Relaxed structures: Fm-3m AcH2(111) on R-3m RbTbSe2(0001)

2 cells of AcH2(111) on 2 of RbTbSe2(0001), with [10-1] along [11-20]; the film is strained by +1.0% and +1.0% in the plane and −0.2% along its normal. The learned potential PET-MAD placed the film on the substrate, for up to three pairs of terminations. DFT then relaxed up to 6 Å on each side of the interface, with the rest of the substrate held and the rest of the film rigid, and the same atoms of each slab alone.

The interface (8 Ac, 16 H, 6 Rb, 12 Se and 6 Tb atoms), relaxed in r2SCAN+rVV10:
48
Lattice="-2.1075 3.6503 0 -6.3226 -3.6503 0 0 0 50.4" pbc="T T F"
Rb -4.235 -0.016 7.056
Se -6.332 -1.223 9.17
Se -4.208 2.437 9.16
Tb -4.236 -2.446 10.722
Tb -2.094 1.222 10.708
Se -4.215 0 12.279
Se 0 0 12.279
Rb -6.323 -1.217 14.664
Rb -2.108 -1.217 14.664
Se -4.215 -2.434 17.049
Se -2.108 1.217 17.049
Tb -4.215 0 18.614
Tb 0 0 18.614
Se -6.323 -1.217 20.179
Se -2.108 -1.217 20.179
Rb -4.215 -2.434 22.564
Rb -2.108 1.217 22.564
Se -4.211 0.006 24.925
Se -0.015 -0.006 24.887
Tb -6.357 -1.233 26.438
Tb -2.087 -1.201 26.479
Se -4.268 -2.46 27.967
Se -2.071 1.241 28.057
Rb -4.268 -0.026 29.916
H -2.079 -1.197 31.817
H -6.157 -1.117 31.937
Ac -1.958 1.306 32.662
Ac -4.141 -2.387 32.842
H -4.069 0.088 33.434
H -6.245 -3.603 33.455
H -1.984 1.291 35.117
H -4.085 -2.355 35.247
Ac -6.205 -3.579 36.038
Ac -4.068 0.088 36.048
H -6.198 -1.142 36.891
H -1.983 -1.142 36.891
H -6.206 -3.578 38.613
H -4.099 0.073 38.613
Ac -6.205 -1.145 39.38
Ac -1.99 -1.145 39.38
H -4.098 -2.364 40.256
H -1.991 1.286 40.256
H -6.202 -1.133 41.942
H -1.987 -1.133 41.942
Ac -4.096 -2.355 42.745
Ac -1.988 1.295 42.745
H -6.205 -3.57 43.483
H -4.098 0.08 43.483

The slab of R-3m RbTbSe2(0001) alone (6 Rb, 12 Se and 6 Tb atoms), relaxed in r2SCAN+rVV10:
24
Lattice="-2.1075 3.6503 0 -6.3226 -3.6503 0 0 0 38.4" pbc="T T F"
Rb -4.235 -0.016 7.65
Se -6.332 -1.223 9.764
Se -4.208 2.437 9.755
Tb -4.236 -2.446 11.317
Tb -2.094 1.222 11.302
Se -4.215 0 12.873
Se 0 0 12.873
Rb -6.323 -1.217 15.258
Rb -2.108 -1.217 15.258
Se -4.215 -2.434 17.643
Se -2.108 1.217 17.643
Tb -4.215 0 19.208
Tb 0 0 19.208
Se -6.323 -1.217 20.773
Se -2.108 -1.217 20.773
Rb -4.215 -2.434 23.158
Rb -2.108 1.217 23.158
Se -6.314 -3.644 25.538
Se -4.224 -0.004 25.547
Tb -6.345 -1.229 27.107
Tb -2.087 -1.205 27.093
Se -4.226 -2.439 28.667
Se -2.096 1.224 28.662
Rb -4.203 0.009 30.7

The strained slab of Fm-3m AcH2(111) alone (8 Ac and 16 H atoms), relaxed in r2SCAN+rVV10:
24
Lattice="-2.1075 3.6503 0 -6.3226 -3.6503 0 0 0 25.6" pbc="T T F"
H -6.223 -1.152 6.904
H -2.008 -1.152 6.906
Ac -4.115 -2.369 7.792
Ac -2.008 1.281 7.792
H -6.216 -3.582 8.533
H -4.109 0.068 8.533
H -4.095 -2.357 10.233
H -1.988 1.294 10.233
Ac -6.197 -3.571 11.102
Ac -4.09 0.079 11.102
H -6.204 -1.142 11.95
H -1.989 -1.142 11.95
H -6.213 -3.578 13.672
H -4.105 0.072 13.672
Ac -6.212 -1.146 14.438
Ac -1.997 -1.146 14.438
H -4.105 -2.365 15.315
H -1.997 1.286 15.315
H -6.208 -1.134 17.001
H -1.993 -1.134 17.001
Ac -4.103 -2.356 17.803
Ac -1.995 1.295 17.803
H -6.212 -3.571 18.542
H -4.104 0.08 18.542
